Relaxed structures: C2/c SrSiO3(10-1) on Cmcm Al2TiO5(011)

1 cell of SrSiO3(10-1) on 2 of Al2TiO5(011), with [010] along [100]; the film is strained by +2.5% and +0.9% in the plane and −0.7% along its normal. The learned potential PET-MAD placed the film on the substrate, for up to three pairs of terminations. DFT then relaxed up to 6 Å on each side of the interface, with the rest of the substrate held and the rest of the film rigid, and the same atoms of each slab alone.

The interface (48 Al, 192 O, 24 Si, 24 Sr and 24 Ti atoms), relaxed in r2SCAN+rVV10:
312
Lattice="7.1802 0 0 0 13.4145 0 0 0 53.76" pbc="T T F"
O 1.794 4.045 6.871
O 5.385 4.045 6.871
O 3.587 6.418 7.214
O 7.177 6.418 7.214
Ti 3.589 4.654 7.372
Ti 7.179 4.654 7.372
Al 1.795 2.239 7.601
Al 5.385 2.239 7.601
O 0 2.455 7.619
O 3.59 2.455 7.619
O 1.794 0.435 7.787
O 5.384 0.435 7.787
Al 3.589 7.832 8.288
Al 7.179 7.832 8.288
O 3.589 9.707 8.339
O 7.179 9.707 8.339
O 1.793 8.042 8.566
O 5.383 8.042 8.566
Al 1.794 9.977 8.887
Al 5.384 9.977 8.887
O 3.589 4.511 9.156
O 7.179 4.511 9.156
Ti 1.794 0.113 9.499
Ti 5.384 0.113 9.499
O 1.795 2.381 9.455
O 5.385 2.381 9.455
O 1.794 11.673 9.562
O 5.384 11.673 9.562
Al -0.001 2.61 9.693
Al 3.59 2.61 9.693
O 0 0.663 10.133
O 3.59 0.663 10.133
O 0 7.181 10.145
O 3.59 7.181 10.145
Ti 1.796 7.689 10.684
Ti 5.386 7.689 10.684
O 1.794 9.512 10.681
O 5.384 9.512 10.681
Al 0 5.22 10.818
Al 3.59 5.22 10.818
O 1.795 5.596 11.037
O 5.385 5.596 11.037
O 0 3.41 11.311
O 3.59 3.41 11.311
Al 1.795 11.203 11.449
Al 5.385 11.203 11.449
O 1.794 13.104 11.787
O 5.384 13.104 11.787
O 0 11.371 11.86
O 3.59 11.371 11.86
Al 3.589 13.339 12.189
Al 7.179 13.339 12.189
O 1.795 7.673 12.478
O 5.385 7.673 12.478
O 0 5.478 12.749
O 3.59 5.478 12.749
Al 1.795 5.852 12.995
Al 5.385 5.852 12.995
O 0 1.543 13.075
O 3.59 1.543 13.075
Ti 0 3.376 13.125
Ti 3.59 3.376 13.125
O 1.795 10.405 13.457
O 5.385 10.405 13.457
O 1.795 3.897 13.664
O 5.385 3.897 13.664
Ti 0 10.926 13.996
Ti 3.59 10.926 13.996
O 0 12.759 14.046
O 3.59 12.759 14.046
Al 1.795 8.45 14.126
Al 5.385 8.45 14.126
O 0 8.825 14.371
O 3.59 8.825 14.371
O 1.795 6.629 14.643
O 5.385 6.629 14.643
Al 0 0.966 14.877
Al 3.59 0.966 14.877
O 0 2.931 15.213
O 3.59 2.931 15.213
O 1.795 1.199 15.26
O 5.385 1.199 15.26
Al 1.795 3.164 15.595
Al 5.385 3.164 15.595
O 0 10.915 15.83
O 3.59 10.915 15.83
O 1.795 8.72 16.101
O 5.385 8.72 16.101
Al 0 9.095 16.347
Al 3.59 9.095 16.347
O 1.795 4.785 16.427
O 5.385 4.785 16.427
Ti 1.795 6.619 16.476
Ti 5.385 6.619 16.476
O 0 0.233 16.809
O 3.59 0.233 16.809
O 0 7.14 17.015
O 3.59 7.14 17.015
Ti 1.795 0.754 17.348
Ti 5.385 0.754 17.348
O 1.795 2.587 17.398
O 5.385 2.587 17.398
Al 0 11.693 17.478
Al 3.59 11.693 17.478
O 1.795 12.067 17.723
O 5.385 12.067 17.723
O 0 9.872 17.994
O 3.59 9.872 17.994
Al 1.795 4.209 18.229
Al 5.385 4.209 18.229
O 0 4.442 18.612
O 3.59 4.442 18.612
O 1.795 6.174 18.564
O 5.385 6.174 18.564
Al 0 6.407 18.947
Al 3.59 6.407 18.947
O 1.795 0.744 19.182
O 5.385 0.744 19.182
O 0 11.963 19.453
O 3.59 11.963 19.453
Al 1.795 12.337 19.698
Al 5.385 12.337 19.698
O 0 8.028 19.778
O 3.59 8.028 19.778
Ti 0 9.861 19.828
Ti 3.59 9.861 19.828
O 1.795 3.476 20.161
O 5.385 3.476 20.161
O 1.795 10.383 20.367
O 5.385 10.383 20.367
Ti 0 3.997 20.7
Ti 3.59 3.997 20.7
O 0 5.83 20.75
O 3.59 5.83 20.75
Al 1.795 1.521 20.829
Al 5.385 1.521 20.829
O 0 1.895 21.075
O 3.59 1.895 21.075
O 1.771 13.106 21.346
O 5.413 13.113 21.346
Al 3.582 7.447 21.629
Al 0.001 7.453 21.614
O 1.786 7.674 22.039
O 5.387 7.668 22.041
O 3.588 9.398 21.969
O 7.179 9.412 21.956
Al 1.79 9.582 22.385
Al 5.386 9.595 22.365
O 3.609 3.977 22.517
O 7.159 3.987 22.531
O 1.776 1.794 22.766
O 5.408 1.788 22.789
Al 3.588 2.127 22.977
Al 0.005 2.159 22.981
O 5.367 11.269 23.135
O 1.813 11.263 23.16
Ti 1.837 13.099 23.153
Ti 5.352 13.111 23.166
O 3.586 0.252 23.503
O 3.581 6.719 23.686
O 7.174 6.702 23.721
O 0.02 0.158 23.753
Al 3.59 4.761 24.149
Al 7.164 4.761 24.174
O 5.42 9.093 24.234
Ti 1.785 7.241 24.346
Ti 5.376 7.248 24.285
O 1.758 9.085 24.263
O 1.8 5.019 24.411
O 5.365 5.04 24.454
O 0.036 2.824 24.65
O 3.543 2.856 24.623
Al 1.818 10.786 24.937
Al 5.367 10.793 24.908
O 5.319 12.704 25.286
O 1.878 12.671 25.386
O 3.595 10.873 25.488
O 7.171 11.047 25.483
Al 0.012 12.913 25.545
O 7.175 4.876 26.141
O 1.798 6.964 26.094
O 5.311 7.074 26.06
Al 3.63 12.678 26.099
O 3.575 4.897 26.239
Al 1.777 5.15 26.3
Ti 3.549 2.749 26.382
Ti 7.174 2.703 26.406
Al 5.383 5.218 26.398
O 7.105 0.907 26.666
O 3.569 1.007 26.722
O 5.365 3.132 26.857
O 1.766 3.298 26.996
O 4.147 12.157 27.758
O 5.571 5.503 28.165
Sr 4.795 7.823 28.43
Sr 5.356 0.944 28.638
O 0.939 5.234 29.048
Si 3.601 11.456 29.073
Si 6.527 4.812 29.237
O 1.963 11.602 29.22
O 3.959 9.933 29.402
O 6.417 3.227 29.481
O 2.887 7.005 29.484
O 0.162 0.203 29.633
Si 2.067 5.811 30.137
Sr 1.438 2.341 30.306
Sr 1.637 9.088 30.349
Si 0.97 12.422 30.277
O 4.287 12.36 30.299
O 6.033 5.54 30.641
O 6.32 8.209 30.822
O 3.958 1.481 30.909
O 2.75 4.558 30.884
O 0.267 11.264 31.136
O 1.154 6.606 31.305
O 2.01 13.219 31.328
Si 3.657 13.403 31.434
Si 6.683 6.794 31.503
Sr 4.915 3.593 31.746
Sr 5.267 10.364 31.742
O 0.387 2.895 32.405
O 2.711 9.608 32.405
O 4.068 12.82 32.855
O 6.422 6.417 33.022
Sr 1.589 5.225 33.469
Sr 1.464 11.883 33.485
Si 0.049 2.172 33.785
Si 3.042 8.88 33.786
O 5.571 2.286 33.975
O 4.7 8.995 33.975
O 3.806 4.223 34.097
O 6.463 10.935 34.1
O 0.442 0.671 34.16
O 2.647 7.38 34.165
O 0.691 3.135 34.993
Si 4.552 3.136 34.993
Sr 5.138 6.489 34.994
O 2.401 9.845 34.993
Si 5.719 9.844 34.993
Sr 5.134 13.195 34.993
O 0.441 5.6 35.82
O 2.655 12.311 35.821
O 3.807 2.047 35.886
O 6.465 8.753 35.885
O 5.57 3.987 36.009
O 4.701 10.692 36.012
Si 0.049 4.1 36.199
Si 3.042 10.81 36.2
Sr 1.624 1.082 36.511
Sr 1.468 7.787 36.509
O 6.283 0.176 37.12
O 3.987 6.886 37.121
O 0.395 3.382 37.582
O 2.694 10.095 37.583
Sr 5.058 2.478 38.193
Sr 5.214 9.184 38.194
Si 3.639 6.166 38.503
Si 6.632 12.874 38.503
O 1.981 6.28 38.692
O 1.11 12.989 38.692
O 2.873 1.515 38.817
O 0.216 8.217 38.815
O 4.032 4.665 38.877
O 6.237 11.375 38.882
Si 2.129 0.423 39.71
O 5.991 0.425 39.71
Sr 1.544 3.775 39.711
Si 0.962 7.13 39.71
O 4.281 7.129 39.71
Sr 1.548 10.483 39.711
O 6.245 2.891 40.538
O 4.031 9.594 40.537
O 0.216 6.041 40.603
O 2.875 12.747 40.602
O 1.111 1.271 40.729
O 1.98 7.982 40.726
Si 6.632 1.389 40.917
Si 3.639 8.094 40.916
Sr 5.214 5.076 41.228
Sr 5.058 11.781 41.226
O 2.702 4.117 41.784
O 0.39 10.831 41.786
O 6.303 0.672 42.301
O 3.965 7.375 42.3
Sr 1.393 6.587 42.966
Sr 1.696 13.293 42.966
Si 3.049 3.562 43.232
Si 0.043 10.271 43.234
O 4.693 3.725 43.394
O 5.579 10.431 43.394
O 6.423 5.665 43.659
O 3.845 12.367 43.654
O 2.709 2.076 43.764
O 0.383 8.784 43.76
O 2.371 4.634 44.304
O 0.72 11.341 44.308
Sr 5.271 1.138 44.37
Sr 4.999 7.844 44.368
Si 5.648 4.542 44.51
Si 4.623 11.249 44.507
O 6.388 3.334 45.238
O 3.884 10.043 45.241
O 0.477 0.324 45.366
O 2.617 7.032 45.361
O 4.622 5.413 45.475
O 5.645 12.126 45.47
Si 2.958 5.477 45.676
Si 0.129 12.184 45.677
Sr 1.339 2.689 45.892
Sr 1.753 9.397 45.89
O 2.39 4.634 46.87
O 0.688 11.336 46.872

The strained slab of C2/c SrSiO3(10-1) alone (72 O, 24 Si and 24 Sr atoms), relaxed in r2SCAN+rVV10:
120
Lattice="7.1802 0 0 0 13.4145 0 0 0 33.6" pbc="T T F"
O 5.982 5.654 7.291
O 4.282 12.364 7.289
Sr 5.331 0.906 8.255
Sr 4.938 7.614 8.256
Si 6.548 4.811 8.488
Si 3.72 11.518 8.487
O 1.031 4.884 8.686
O 2.056 11.589 8.687
O 6.206 3.257 8.808
O 4.063 9.964 8.805
O 0.282 0.25 8.918
O 2.807 6.958 8.917
Si 2.063 5.749 9.648
Si 1.026 12.457 9.649
Sr 1.411 2.442 9.777
Sr 1.677 9.148 9.777
O 5.965 5.653 9.859
O 4.304 12.36 9.857
O 3.973 1.507 10.389
O 6.3 8.215 10.388
O 2.836 4.625 10.499
O 0.253 11.334 10.503
O 1.105 6.569 10.758
O 1.986 13.277 10.758
Si 3.63 0.021 10.924
Si 6.641 6.73 10.925
Sr 4.984 3.698 11.191
Sr 5.285 10.407 11.191
O 2.71 9.618 11.85
O 0.379 2.913 11.85
O 6.299 6.178 12.377
O 3.972 12.879 12.375
Sr 1.62 5.215 12.923
Sr 1.469 11.923 12.923
Si 0.048 2.191 13.236
Si 3.041 8.899 13.236
O 5.57 2.305 13.425
O 4.699 9.014 13.425
O 3.805 4.242 13.548
O 0.441 0.69 13.61
O 2.646 7.399 13.615
O 6.462 10.954 13.55
O 0.691 3.154 14.443
Si 4.552 3.155 14.443
Sr 5.137 6.508 14.444
O 2.4 9.864 14.443
Si 5.719 9.863 14.443
Sr 5.134 13.214 14.444
O 3.806 2.066 15.336
O 0.44 5.619 15.27
O 6.464 8.772 15.335
O 2.655 12.33 15.271
O 5.57 4.006 15.459
O 4.7 10.711 15.462
Si 0.048 4.119 15.649
Si 3.042 10.829 15.65
Sr 1.624 1.101 15.961
Sr 1.467 7.806 15.959
O 6.283 0.195 16.57
O 3.986 6.905 16.571
O 0.394 3.401 17.032
O 2.693 10.114 17.034
Sr 5.057 2.497 17.643
Sr 5.213 9.203 17.644
Si 3.638 6.185 17.953
Si 6.631 12.893 17.953
O 1.98 6.299 18.142
O 1.109 13.008 18.143
O 2.872 1.534 18.267
O 4.031 4.684 18.328
O 0.215 8.236 18.265
O 6.236 11.394 18.332
Si 2.129 0.442 19.16
O 5.99 0.444 19.16
Sr 1.544 3.794 19.161
Si 0.962 7.149 19.16
O 4.281 7.148 19.161
Sr 1.547 10.502 19.162
O 6.245 2.91 19.988
O 4.03 9.613 19.988
O 0.216 6.06 20.054
O 2.874 12.766 20.052
O 1.11 1.29 20.179
O 1.98 8.001 20.176
Si 6.632 1.409 20.367
Si 3.638 8.113 20.367
Sr 5.214 5.095 20.678
Sr 5.057 11.8 20.676
O 2.701 4.136 21.234
O 0.389 10.85 21.236
O 6.303 0.691 21.751
O 3.964 7.394 21.75
Sr 1.393 6.606 22.416
Sr 1.696 13.312 22.416
Si 3.048 3.581 22.682
Si 0.043 10.29 22.684
O 4.692 3.744 22.844
O 5.578 10.45 22.845
O 6.422 5.684 23.109
O 3.844 12.386 23.104
O 2.708 2.095 23.215
O 0.383 8.803 23.21
Sr 5.27 1.157 23.82
O 2.371 4.653 23.754
Sr 4.999 7.862 23.819
O 0.72 11.36 23.758
Si 5.647 4.561 23.96
Si 4.622 11.268 23.957
O 6.387 3.353 24.688
O 3.884 10.062 24.691
O 0.476 0.343 24.816
O 2.616 7.051 24.811
O 4.621 5.432 24.925
O 5.644 12.145 24.92
Si 2.957 5.496 25.126
Si 0.128 12.203 25.127
Sr 1.338 2.708 25.342
Sr 1.753 9.416 25.34
O 2.389 4.653 26.32
O 0.687 11.355 26.322
